Relaxed structures from a DFT study of interstitial O at the asymmetric 35.4° grain boundary (1 -4 1)/(-11 -4 5) (Σ27) in bcc W

They can include metastable forms and reference structures, such as a clean host or a free molecule. Learned potentials proposed many of the starting structures, and made any amorphous part.

The boundary with its guests taken out again (W242), relaxed in r2SCAN:
242
Lattice="10.5103 0 0.0057 0.4777 12.1613 0.0016 4.9498 -1.8862 30.7166" pbc="T T T"
W 3.578 2.019 0.016
W 8.833 2.019 0.016
W 0.239 6.081 0
W 4.546 9.013 0.728
W 9.801 9.013 0.728
W 0.71 0.901 0.769
W 5.966 0.901 0.769
W 2.626 4.948 0.761
W 7.881 4.948 0.761
W 5.01 3.823 1.51
W 10.266 3.823 1.51
W 1.683 7.886 1.467
W 6.938 7.886 1.467
W 3.574 11.941 1.496
W 8.83 11.941 1.496
W 4.067 6.749 2.224
W 9.322 6.748 2.224
W 5.962 10.827 2.226
W 11.217 10.827 2.226
W 2.136 2.704 2.264
W 7.391 2.704 2.264
W 4.511 1.583 3.013
W 9.766 1.583 3.013
W 1.19 5.618 2.989
W 6.445 5.618 2.989
W 3.108 9.697 2.953
W 8.363 9.697 2.953
W 5.517 8.553 3.681
W 10.772 8.553 3.681
W 1.653 0.475 3.775
W 6.909 0.474 3.775
W 3.573 4.487 3.767
W 8.828 4.487 3.767
W 2.646 7.407 4.423
W 7.901 7.407 4.423
W 5.95 3.381 4.518
W 11.205 3.381 4.518
W 4.506 11.52 4.502
W 9.761 11.52 4.502
W 5.036 6.287 5.215
W 10.291 6.287 5.215
W 1.683 10.404 5.153
W 6.939 10.404 5.153
W 3.048 2.264 5.283
W 8.303 2.264 5.283
W 4.122 9.19 5.805
W 9.377 9.19 5.805
W 5.382 1.188 6.025
W 10.637 1.188 6.025
W 2.171 5.192 5.995
W 7.426 5.192 5.995
W 6.531 8.115 6.621
W 11.786 8.115 6.621
W 4.539 4.031 6.814
W 9.794 4.031 6.814
W 3.632 6.993 7.421
W 8.887 6.993 7.421
W 5.355 11.147 7.353
W 10.611 11.146 7.353
W 2.387 0.492 7.546
W 7.643 0.492 7.546
W 1.612 2.962 7.532
W 6.867 2.963 7.532
W 2.744 10.08 7.756
W 8 10.08 7.757
W 6.047 5.948 8.21
W 11.302 5.948 8.209
W 5.236 8.832 8.721
W 10.491 8.832 8.721
W 4.727 1.422 8.905
W 9.982 1.422 8.905
W 3.126 4.516 8.948
W 8.381 4.515 8.948
W 6.619 11.212 9.645
W 11.874 11.211 9.645
W 2.615 8.727 9.917
W 7.87 8.727 9.917
W 5.601 4.137 10.13
W 10.857 4.137 10.13
W 4.174 6.588 10.196
W 9.429 6.588 10.196
W 1.842 1.86 10.259
W 7.097 1.861 10.259
W 3.291 -0.477 10.554
W 8.546 -0.477 10.554
W 5.087 9.381 11.209
W 10.342 9.381 11.209
W 6.519 7.007 11.3
W 11.774 7.007 11.299
W 2.713 4.717 11.55
W 7.968 4.717 11.55
W 4.164 2.4 11.584
W 9.42 2.4 11.584
W 5.607 0.112 11.961
W 10.862 0.112 11.961
W 7.513 9.921 12.306
W 12.768 9.921 12.306
W 3.649 7.569 12.616
W 8.904 7.569 12.615
W 5.115 5.227 12.754
W 10.37 5.227 12.754
W 6.549 2.908 12.915
W 11.804 2.908 12.915
W 2.742 0.608 13.141
W 7.997 0.608 13.141
W 4.637 10.454 13.532
W 9.892 10.454 13.532
W 6.061 8.095 13.813
W 11.317 8.095 13.813
W 7.492 5.767 14.022
W 12.748 5.767 14.022
W 3.683 3.437 14.185
W 8.938 3.437 14.185
W 5.118 1.13 14.418
W 10.373 1.13 14.418
W 7.029 10.959 14.742
W 12.284 10.959 14.742
W 3.196 8.635 15.055
W 8.451 8.635 15.055
W 4.633 6.305 15.271
W 9.888 6.305 15.271
W 6.067 3.973 15.444
W 11.322 3.973 15.444
W 7.504 1.644 15.659
W 12.759 1.644 15.659
W 3.67 -0.68 15.972
W 8.925 -0.68 15.972
W 5.582 9.149 16.296
W 10.837 9.149 16.296
W 7.017 6.842 16.529
W 12.272 6.842 16.529
W 3.207 4.511 16.692
W 8.462 4.511 16.692
W 4.638 2.183 16.901
W 9.893 2.183 16.901
W 6.062 -0.176 17.182
W 11.317 -0.176 17.182
W 7.958 9.67 17.573
W 13.213 9.67 17.574
W 4.151 7.37 17.799
W 9.406 7.37 17.799
W 5.585 5.051 17.961
W 10.84 5.051 17.961
W 7.051 2.71 18.099
W 12.306 2.71 18.099
W 3.186 0.358 18.409
W 8.441 0.358 18.409
W 5.093 10.166 18.754
W 10.348 10.166 18.754
W 6.535 7.878 19.13
W 11.79 7.878 19.13
W 7.987 5.562 19.164
W 13.242 5.562 19.164
W 4.18 3.271 19.415
W 9.435 3.271 19.415
W 5.612 0.897 19.506
W 10.867 0.897 19.506
W 7.409 10.755 20.16
W 12.664 10.756 20.16
W 6.526 3.69 20.518
W 11.781 3.69 20.518
W 8.858 8.418 20.455
W 14.113 8.418 20.456
W 5.098 6.141 20.584
W 10.353 6.141 20.585
W 8.085 1.551 20.797
W 13.34 1.551 20.797
W 4.081 -0.933 21.069
W 9.336 -0.933 21.069
W 7.574 5.763 21.767
W 12.829 5.763 21.767
W 5.972 8.856 21.809
W 11.228 8.857 21.809
W 5.463 1.446 21.994
W 10.718 1.446 21.994
W 4.652 4.33 22.505
W 9.908 4.33 22.505
W 7.955 0.199 22.958
W 13.21 0.199 22.958
W 9.087 7.316 23.182
W 14.342 7.316 23.182
W 8.312 9.786 23.168
W 13.568 9.786 23.168
W 7.067 3.285 23.293
W 12.323 3.285 23.293
W 5.344 -0.868 23.361
W 10.599 -0.868 23.361
W 6.16 6.247 23.9
W 11.415 6.247 23.9
W 4.169 2.164 24.093
W 9.424 2.164 24.093
W 8.529 5.086 24.719
W 13.784 5.086 24.719
W 5.318 9.091 24.689
W 10.573 9.09 24.689
W 6.578 1.089 24.909
W 11.833 1.089 24.909
W 7.652 8.015 25.431
W 12.907 8.015 25.431
W 5.663 3.992 25.499
W 10.918 3.992 25.499
W 9.016 -0.125 25.561
W 14.271 -0.125 25.561
W 6.194 -1.242 26.212
W 11.449 -1.241 26.212
W 4.75 6.897 26.196
W 10.005 6.897 26.196
W 8.053 2.872 26.291
W 13.309 2.872 26.291
W 7.127 5.792 26.947
W 12.382 5.792 26.947
W 9.046 9.804 26.939
W 14.301 9.804 26.939
W 5.182 1.725 27.033
W 10.437 1.725 27.033
W 9.509 4.66 27.725
W 14.764 4.66 27.725
W 6.189 8.695 27.701
W 11.444 8.695 27.701
W 7.592 0.581 27.762
W 12.847 0.581 27.761
W 4.737 -0.549 28.488
W 9.992 -0.549 28.489
W 6.632 3.53 28.491
W 11.887 3.53 28.491
W 8.564 7.574 28.45
W 13.819 7.574 28.45
W 7.125 -1.663 29.219
W 12.38 -1.663 29.218
W 9.017 2.392 29.247
W 14.272 2.392 29.247
W 5.689 6.456 29.204
W 10.944 6.456 29.204
W 9.989 9.377 29.945
W 15.244 9.377 29.945
W 6.154 1.265 29.986
W 11.409 1.265 29.986
W 8.074 5.33 29.954
W 13.329 5.33 29.954
W 10.444 4.194 30.717
W 7.122 8.259 30.698
W 12.377 8.259 30.698
